Relaxed structures: amorphous Ge23Te40Se37

A learned potential made each cell by melting and quenching, and DFT then relaxed it at 0 K.

A cell of the glass, with its volume free (23 Ge, 37 Se and 40 Te atoms), relaxed in r2SCAN+rVV10:
100
Lattice="14.8436 0 0 0 14.8436 0 0 0 14.8436" pbc="T T T"
Ge 3.213 10.694 0.259
Te 10.306 2.052 0.433
Te 4.556 13.043 0.558
Ge 3.551 2.56 0.811
Te 8.873 14.519 0.793
Te 9.803 10.572 1.099
Te 5.663 5.737 1.243
Te 8.19 6.44 1.624
Te 12.719 0.846 1.653
Te 6.92 11.614 1.677
Se 11.557 7.291 1.768
Se 0.71 7.351 1.78
Se 13.594 10.705 1.849
Te 11.08 13.144 1.833
Te 6.008 2.899 1.919
Se 13.515 4.068 2.15
Se 2.007 1.616 2.383
Se 2.792 10.216 2.538
Ge 13.577 6.388 2.631
Ge 11.63 9.502 2.592
Ge 0.545 9.47 2.818
Te 9.525 2.133 3.674
Se 3.235 13.328 3.829
Te 2.582 4.636 3.883
Se 7.373 12.74 3.885
Ge 3.333 0.82 4.215
Se 7.753 8.802 4.226
Se 10.305 4.443 4.262
Te 14.431 13.78 4.289
Ge 12.689 4.188 4.435
Te 5.726 1.782 4.453
Te 3.429 7.038 4.897
Se 11.529 10.045 4.903
Se 13.478 6.376 4.995
Ge 6.979 10.814 5.252
Te 0.671 9.407 5.409
Te 11.949 14.581 5.432
Se 7.178 5.015 5.494
Se 4.693 10.313 5.563
Ge 9.492 9.15 5.796
Ge 0.23 11.934 5.978
Ge 3.921 12.527 5.973
Se 2.217 1.225 6.249
Te 13.569 2.546 6.284
Ge 2.29 3.598 6.253
Ge 5.154 5.9 6.424
Te 9.143 1.241 6.499
Se 5.701 13.934 6.75
Se 10.136 7.239 7.036
Se 8.461 10.859 7.128
Se 0.309 4.278 7.382
Ge 8.043 6.16 7.406
Se 2.065 12.489 7.44
Se 13.393 11.618 7.63
Se 3.947 4.355 7.798
Ge 12.811 13.909 7.816
Te 10.481 3.154 7.921
Se 6.112 7.447 7.965
Se 14.587 0.35 8.777
Se 4.714 11.166 9.069
Ge 5.372 13.411 9.1
Se 10.82 13.995 9.145
Te 8.413 4.417 9.319
Te 5.863 2.169 9.523
Te 1.764 7.142 9.464
Se 13.017 4.917 9.756
Se 11.016 10.044 9.832
Te 14.605 8.887 9.983
Te 3.797 0.357 10.12
Se 7.493 13.366 10.224
Te 6.841 9.725 10.61
Ge 11.43 12.245 10.633
Te 11.138 6.243 10.905
Se 1.435 3.426 10.982
Te 7.795 0.99 11.139
Ge 13.875 14.813 11.072
Te 2.827 11.122 11.202
Se 13.682 12.435 11.298
Te 11.724 1.404 11.454
Te 4.885 5.358 11.616
Ge 14.185 4.329 11.773
Te 3.239 7.49 11.832
Ge 13.132 7.672 11.824
Ge 10.386 9.882 12.156
Ge 5.161 10.692 12.333
Te 8.417 8.252 12.443
Se 10.024 12.224 12.549
Ge 3.136 3.707 12.665
Te 0.74 0.27 13.006
Te 6.076 13.051 13.007
Se 12.829 2.942 13.16
Se 14.517 6.236 13.155
Te 4.197 1.395 13.447
Se 12.324 9.273 13.398
Te 7.947 3.235 13.621
Te 1.193 10.637 13.619
Te 9.57 5.344 14.235
Se 5.018 9.332 14.312
Te 13.615 13.896 14.531
Se 2.37 4.478 14.823

A cell of the glass, with its volume free (23 Ge, 37 Se and 40 Te atoms), relaxed in r2SCAN+rVV10:
100
Lattice="14.9807 0 0 0 14.9807 0 0 0 14.9807" pbc="T T T"
Ge 9.19 1.696 0.028
Te 6.074 3.194 0.819
Te 3.892 13.367 0.851
Se 11.256 0.939 1.016
Ge 2.021 3.995 1.071
Se 14.665 3.715 1.197
Se 7.304 0.949 1.304
Ge 1.361 7.569 1.509
Te 8.558 10.631 1.5
Se 12.713 10.832 1.992
Se 14.092 7.192 2.142
Te 3.364 1.987 2.199
Se 2.919 5.888 2.213
Te 9.354 13.059 2.524
Se 1.697 9.657 2.61
Ge 14.328 9.4 3.012
Ge 14.659 3.072 3.484
Te 1.12 0.892 3.564
Te 5.68 3.854 3.625
Te 7.931 5.608 3.798
Te 6.643 8.118 3.83
Te 5.007 11.178 4.014
Se 12.442 2.737 4.247
Ge 11.962 10.931 4.273
Se 13.883 13.74 4.337
Te 5.459 13.873 4.367
Te 8.819 1.436 4.517
Ge 8.027 13.919 4.596
Se 9.966 9.748 4.806
Se 0.369 4.816 4.918
Se 11.627 6.404 5.03
Se 13.825 9.832 5.275
Se 11.82 13.133 5.259
Ge 13.052 4.608 5.6
Ge 5.652 7.955 6.281
Te 1.49 8.126 6.346
Ge 0.091 13.525 6.413
Ge 7.866 5.108 6.504
Se 2.143 12.316 6.47
Se 8.767 12.837 6.612
Te 3.619 6.315 6.715
Te 5.637 3.893 6.788
Te 5.147 10.449 6.828
Te 2.871 2.039 6.874
Te 0.152 1.194 6.987
Ge 9.399 1.732 7.03
Te 10.723 9.841 7.232
Se 9.819 4.061 7.341
Te 11.99 7.341 7.493
Se 11.527 0.797 7.637
Te 7.711 7.325 7.766
Se 13.447 4.437 7.986
Se 5.109 13.473 8.02
Se 13.881 12.36 8.091
Ge 7.453 13.837 8.324
Se 7.609 1.223 8.518
Ge 1.154 11.637 8.547
Te 1.099 8.983 8.928
Ge 12.514 2.461 9.029
Te 2.855 3.416 9.2
Te 14.669 1.13 9.711
Te 13.199 9.231 9.764
Se 4.928 9.864 9.773
Ge 4.651 12.178 10
Se 8.181 12.713 10.288
Te 4.39 1.397 10.363
Te 2.213 12.85 10.607
Se 11.016 2.72 10.834
Se 10.459 6.432 10.817
Te 7.429 4.529 10.941
Se 11.855 13.707 10.892
Se 10.67 10.042 11.041
Se 3.738 6.395 11.104
Se 14.052 5.128 11.476
Te 6.165 13.491 11.679
Ge 11.785 4.751 11.884
Ge 6.032 6.524 11.9
Ge 14.378 7.6 11.876
Te 6.983 8.963 11.874
Te 14.567 11.161 12.239
Ge 12.02 11.701 12.195
Te 5.788 2.795 12.28
Ge 10.726 8.074 12.517
Se 8.949 0.59 12.889
Ge 11.053 14.499 12.965
Ge 3.296 6.101 13.405
Te 3.601 14.887 13.554
Te 0.764 0.174 13.657
Se 2.313 3.956 13.707
Se 12.736 8.083 13.681
Se 12.517 1.084 14.014
Te 8.62 7.992 14.022
Te 1.791 8.113 13.999
Se 10.968 12.458 14.191
Se 11.522 4.685 14.255
Se 5.497 6.239 14.273
Te 7.317 11.809 14.302
Te 0.117 12.666 14.508
Te 4.693 11.028 14.643
Te 9.05 4.298 14.778

A cell of the glass, with its volume free (23 Ge, 37 Se and 40 Te atoms), relaxed in r2SCAN+rVV10:
100
Lattice="14.8293 0 0 0 14.8293 0 0 0 14.8293" pbc="T T T"
Te 13.934 6.69 0.036
Te 3.856 8.692 0.038
Ge 8.293 0.843 0.167
Ge 3.3 6.114 0.153
Se 4.229 13.061 0.272
Te 2.295 1.899 0.406
Ge 9.819 12.083 0.496
Ge 6.845 6.182 0.704
Te 11.374 9.256 0.685
Ge 4.494 0.525 0.826
Se 12.939 2.05 0.986
Ge 12.601 14.552 1.111
Ge 10.731 2.93 1.39
Te 6.11 8.52 1.703
Te 1.108 8.88 1.826
Se 14.648 13.509 1.866
Te 11.285 5.371 2.083
Se 3.586 4.914 2.196
Se 7.931 11.757 2.236
Se 10.773 13.646 2.3
Se 7.187 4.638 2.502
Ge 8.548 0.175 2.643
Te 2.701 10.977 2.769
Te 5.155 0.892 3.33
Se 9.802 2.126 3.375
Se 14.717 5.278 3.446
Ge 9.119 5.603 3.503
Se 9.134 8.004 3.513
Te 13.877 9.35 3.694
Ge 2.229 5.701 3.99
Se 14.592 1.442 4.25
Te 5.102 13.122 4.272
Ge 8.777 11.759 4.441
Ge 12.927 6.908 4.612
Se 10.942 10.727 4.585
Se 2.737 7.798 4.831
Ge 0.146 3.567 5.202
Te 1.427 11.136 5.202
Se 13.066 13.087 5.32
Se 8.934 13.957 5.42
Se 2.491 3.916 5.556
Se 9.659 4.813 5.706
Ge 8.254 8.517 5.692
Se 7.118 10.6 5.683
Se 3.241 12.998 5.993
Ge 13.884 0.323 6.215
Se 6.462 7.135 6.276
Ge 11.076 13.731 6.451
Se 5.888 3.809 6.606
Te 7.099 1.575 6.68
Se 11.725 1.097 7.021
Te 13.293 4.083 7.048
Ge 7.728 5.261 7.004
Ge 11.159 10.331 6.951
Te 13.825 6.808 7.163
Se 13.505 9.895 7.246
Te 3.071 6.99 7.39
Se 9.82 8.458 7.511
Te 3.775 9.654 7.669
Se 0.684 0.495 7.881
Se 10.575 12.223 8.248
Te 5.474 14.796 8.206
Te 3.179 2.713 9.136
Te 1.353 11.736 9.137
Te 10.984 5.727 9.171
Te 9.543 1.328 9.333
Se 8.372 5.474 9.284
Te 6.245 9.926 9.257
Ge 14.155 10.149 9.6
Te 14.279 13.782 9.718
Te 1.215 4.465 9.877
Te 3.602 6.023 10.351
Ge 6.095 0.616 10.684
Te 14.73 7.896 10.764
Se 7.734 2.272 10.879
Te 13.185 2.615 10.94
Te 4.345 12.247 10.927
Te 5.778 8.088 11.239
Te 12.622 11.472 11.164
Te 11.331 0.584 11.287
Se 11.791 4.711 11.38
Te 2.863 8.511 11.392
Te 9.888 8.622 11.372
Te 8.618 11.092 11.465
Te 4.114 2.01 11.699
Se 6.427 13.429 11.976
Ge 2.985 13.083 13.037
Te 1.316 0.416 13.116
Te 13.187 8.961 13.174
Se 1.244 11.447 13.412
Te 1.172 5.382 13.616
Se 9.031 13.875 13.642
Se 12.526 13.443 13.795
Ge 9.353 8.564 13.946
Te 7.343 10.277 13.923
Se 5.287 5.273 13.953
Se 8.747 6.273 14.119
Se 9.468 2.796 14.237
Se 6.093 1.69 14.356
Ge 14.825 13.224 14.352

A cell of the glass, with its volume free (23 Ge, 37 Se and 40 Te atoms), relaxed in r2SCAN+rVV10:
100
Lattice="14.9886 0 0 0 14.9886 0 0 0 14.9886" pbc="T T T"
Te 0.218 0.879 0.102
Te 14.649 5.311 0.37
Se 4.68 3.387 0.506
Se 3.914 14.494 0.593
Ge 8.196 6.404 0.828
Se 5.87 6.84 0.845
Ge 1.609 13.782 0.837
Te 7.602 0.605 1.336
Ge 6.914 3.09 1.349
Se 12.702 13.064 1.305
Ge 3.609 1.604 1.692
Se 11.925 9.488 1.793
Se 1.332 2.137 2.031
Se 8.053 10.203 2.169
Se 0.455 8.965 2.451
Te 11.225 0.091 2.722
Te 2.828 5.397 3.002
Ge 9.941 9.002 3.014
Te 4.121 9.376 3.024
Ge 5.388 5.978 3.06
Te 5.264 12.714 3.073
Se 1.403 13.146 3.12
Te 9.231 6.512 3.227
Ge 14.02 13.126 3.202
Ge 6.172 0.128 3.477
Se 9.88 12.989 3.536
Ge 13.452 9.53 3.596
Te 7.089 4.089 3.738
Te 11.909 4.35 3.705
Se 4.329 1.54 3.937
Se 14.384 3.74 4.009
Se 13.222 0.147 4.27
Ge 1.949 8.791 4.303
Te 10.356 2.303 4.634
Te 5.787 7.97 4.649
Se 13.459 11.508 4.886
Se 2.178 6.557 5.155
Se 13.282 7.739 5.161
Se 9.902 9.77 5.293
Te 6.497 11.588 5.287
Ge 8.416 13.307 5.412
Se 7.432 0.472 5.465
Se 1.449 10.337 6.041
Ge 14.849 3.43 6.293
Ge 11.311 8.213 6.376
Se 2.142 2.773 6.503
Se 10.561 5.945 6.689
Se 13.897 1.487 7.311
Te 5.909 5.294 7.505
Se 14.327 5.32 7.6
Te 3.379 9.828 7.624
Te 9.099 12.888 7.847
Se 7.739 8.286 7.942
Te 11.045 14.807 7.912
Te 5.193 2.673 8.042
Te 1.839 13.798 7.985
Ge 1.142 1.313 8.15
Te 4.524 14.251 8.413
Ge 9.251 6.512 8.546
Se 11.674 9.41 8.485
Te 13.152 13.067 8.821
Te 7.307 1.333 9.179
Se 2.772 5.985 9.443
Ge 0.674 4.889 9.548
Te 1.931 8.431 9.508
Ge 6.361 5.634 10.084
Se 8.635 4.865 10.156
Te 12.311 4.354 10.288
Te 10.686 7.919 10.3
Ge 8.026 8.83 10.251
Te 1.218 2.505 10.473
Te 14.894 11.138 10.542
Se 8.109 11.098 10.782
Ge 4.337 13.473 10.928
Se 14.167 6.015 11.028
Te 10.514 0.357 11.149
Se 4.143 11.083 11.082
Ge 12.317 13.456 11.264
Se 6.32 7.66 11.395
Te 5.04 3.998 11.617
Te 7.151 2.323 11.871
Se 2.457 14.55 11.864
Ge 6.209 11.402 12.195
Ge 0.774 12.873 12.255
Se 6.28 13.768 12.328
Se 14.093 14.574 12.445
Te 11.972 11.13 12.505
Te 11.002 4.499 12.678
Te 0.981 8.396 12.662
Te 1.637 4.617 13.623
Te 2.999 6.986 13.917
Te 10.504 0.6 13.961
Se 6.103 10.068 14.132
Te 9.862 11.998 14.184
Te 12.31 2.718 14.303
Se 9.383 7.817 14.286
Te 13.802 7.772 14.296
Te 1.252 11.616 14.487
Ge 8.412 9.941 14.826
Se 8.46 4.211 14.898

A cell of the glass, with its volume free (23 Ge, 37 Se and 40 Te atoms), relaxed in r2SCAN+rVV10:
100
Lattice="14.8846 0 0 0 14.8846 0 0 0 14.8846" pbc="T T T"
Te 2.872 3.173 0.524
Se 6.524 4.849 0.46
Ge 7.963 2.951 0.747
Te 14.799 5.679 0.724
Se 11.854 8.374 0.66
Ge 6.882 11.339 1.016
Se 1.569 9.266 1.12
Se 4.916 10.011 1.202
Se 8.826 10.074 1.605
Te 14.479 0.711 1.7
Se 10.283 14.79 1.652
Te 1.788 12.849 2.096
Te 12.023 3.715 2.361
Se 3.896 6.293 2.526
Te 6.545 13.49 2.498
Ge 12.082 1.127 2.657
Ge 3.676 11.149 2.913
Te 9.078 6.447 2.979
Ge 2.095 7.849 2.978
Se 8.214 2.421 3.051
Te 14.743 6.535 3.371
Ge 9.832 4.039 3.71
Te 11.974 10.599 4.198
Ge 14.836 0.571 4.306
Se 5.293 12.263 4.325
Se 2.707 9.589 4.49
Ge 4.936 5.894 4.651
Ge 7.226 6.792 4.736
Se 6.748 9.123 4.743
Se 0.911 2.668 4.883
Te 12.391 0.366 5.117
Te 5.008 3.373 5.194
Se 10.22 12.147 5.202
Te 1.251 13.446 5.297
Ge 12.527 4.74 5.914
Se 10.24 3.587 5.957
Te 13.826 10.394 6.193
Se 11.362 6.933 6.428
Te 3.431 0.041 6.578
Se 4.024 6.989 6.574
Te 8.942 10.465 6.741
Ge 5.566 8.798 6.816
Te 8.723 0.336 6.921
Se 8.068 6.135 6.897
Se 0.336 6.846 6.91
Ge 1.631 1.889 7.009
Ge 13.186 8.08 7.256
Te 6.4 3.733 7.589
Te 4.37 10.941 7.7
Se 13.124 3.806 8.319
Te 2.517 3.966 8.285
Te 14.525 0.964 8.431
Te 11.814 13.111 8.424
Ge 0.184 5.106 8.522
Te 7.469 8.139 8.519
Te 5.205 1.351 8.631
Te 7.083 13.976 8.693
Te 0.731 13.258 8.819
Te 10.65 0.77 8.868
Se 1.009 9.706 9.162
Te 9.294 11.695 9.298
Se 12.637 8.363 9.607
Ge 3.305 9.581 9.683
Se 4.125 7.383 10.024
Te 10.219 6.156 10.302
Se 6.876 10.596 10.255
Se 2.927 13.695 10.392
Se 8.368 2.475 10.64
Ge 14.772 8.176 10.625
Se 0.565 5.912 10.756
Te 12.19 12.276 11.074
Te 3.329 1.699 11.217
Te 7.959 4.94 11.254
Te 14.722 13.383 11.444
Te 12.296 1.856 11.6
Se 3.619 10.425 11.903
Se 4.815 3.791 11.955
Te 5.063 14.404 12.119
Ge 4.272 8.172 12.278
Ge 9.8 1.836 12.431
Te 12.029 5.828 12.413
Ge 7.545 9.924 12.424
Se 9.863 9.459 12.499
Se 14.71 9.096 12.827
Se 9.335 14.428 12.905
Se 6.464 7.955 13.218
Te 1.516 1.834 13.392
Se 3.018 6.596 13.568
Se 7.111 11.947 13.61
Se 13.049 0.6 13.719
Ge 5.162 3.23 14.24
Ge 1.052 7.685 14.339
Te 1.83 12.276 14.273
Se 10.005 3.177 14.387
Ge 11.146 14.192 14.414
Se 6.628 1.333 14.527
Te 10.565 6.363 14.634
Te 12.318 11.878 14.553
Te 3.963 13.993 14.584
Ge 10.431 10.074 14.728

A cell of the glass, with its volume free (23 Ge, 37 Se and 40 Te atoms), relaxed in r2SCAN+rVV10:
100
Lattice="15.0018 0 0 0 15.0018 0 0 0 15.0018" pbc="T T T"
Te 2.195 0.931 0.181
Ge 0.696 9.283 0.308
Te 2.479 6.198 0.567
Se 4.031 12.249 0.653
Ge 5.696 13.962 0.682
Te 9.666 12.952 0.873
Te 13.816 0.633 0.977
Te 6.395 10.006 1.443
Se 10.608 2.716 1.643
Se 11.139 6.408 1.553
Se 11.845 10.052 1.7
Ge 12.321 4.357 1.812
Te 8.552 8.303 1.799
Te 2.089 3.218 1.934
Ge 13.73 11.504 1.995
Ge 7.835 11.909 2.491
Te 12.619 13.784 2.647
Te 5.217 5.069 2.652
Ge 14.913 2.169 2.839
Se 7.682 4.549 2.787
Ge 0.783 8.952 2.787
Ge 12.258 8.028 2.911
Se 6.498 13.853 2.904
Se 14.384 7.134 3.383
Te 3.066 8.165 3.628
Se 13.445 3.806 3.844
Se 0.046 10.927 3.875
Se 4.587 1.414 4.094
Ge 8.966 8.696 4.331
Se 8.363 1.292 4.489
Te 0.577 0.541 4.771
Ge 4.699 3.675 4.781
Te 8.464 11.186 4.92
Ge 7.953 5.257 5.022
Se 11.183 8.154 5.036
Te 2.909 13.193 4.957
Se 10.273 4.73 5.2
Se 11.838 1.065 5.3
Te 9.96 14.286 5.257
Se 2.525 4.513 5.363
Se 4.782 11.452 5.438
Se 7.452 7.477 5.713
Ge 9.951 2.445 5.796
Ge 3.312 9.622 5.783
Ge 4.246 0.167 6.086
Ge 1.547 2.513 6.21
Se 6.409 4.066 6.43
Se 0.139 6.997 7.008
Te 11.712 12.214 6.955
Se 1.435 10.3 7.083
Se 6.262 14.499 7.106
Se 4.123 7.847 7.242
Se 14.532 3.15 7.268
Te 14.09 13.398 7.579
Se 3.165 1.579 7.688
Ge 1.869 8.178 8.111
Te 9.6 2.499 8.384
Ge 0.183 5.12 8.446
Te 11.372 6.266 8.412
Te 5.691 10.184 8.478
Te 9.929 13.692 8.942
Se 2.507 4.843 9.018
Te 11.402 8.925 9.184
Ge 5.402 13.732 9.236
Te 11.663 0.898 9.306
Se 3.183 12.85 9.258
Se 7.028 12.086 9.771
Te 6.11 6.103 9.91
Te 14.605 12.085 9.938
Se 0.889 1.096 9.968
Te 13.268 5.316 10.222
Te 7.027 8.624 10.396
Se 1.835 8.34 10.496
Se 8.194 0.5 10.627
Ge 2.716 14.714 10.713
Se 10.387 12.199 10.921
Te 5.156 0.651 10.969
Ge 2.426 6.075 11.035
Te 12.839 13.555 11.454
Te 9.074 5.133 11.69
Te 11.65 8.634 11.904
Te 14.575 0.879 12.134
Te 0.737 4.508 12.239
Te 4.686 5.711 12.236
Ge 8.649 0.219 12.863
Te 1.695 13.703 12.922
Se 11.139 4.308 12.982
Te 9.307 9.216 13.138
Te 3.941 11.916 13.119
Se 10.946 0.324 13.569
Te 8.103 6.693 13.691
Te 7.595 12.95 13.981
Se 7.918 2.168 14.064
Te 2.905 8.653 14.138
Ge 10.261 2.535 14.31
Ge 0.17 5.822 14.411
Se 13.985 7.867 14.366
Te 4.904 1.316 14.918
Se 13.808 3.923 14.994
Se 14.956 11.52 14.95
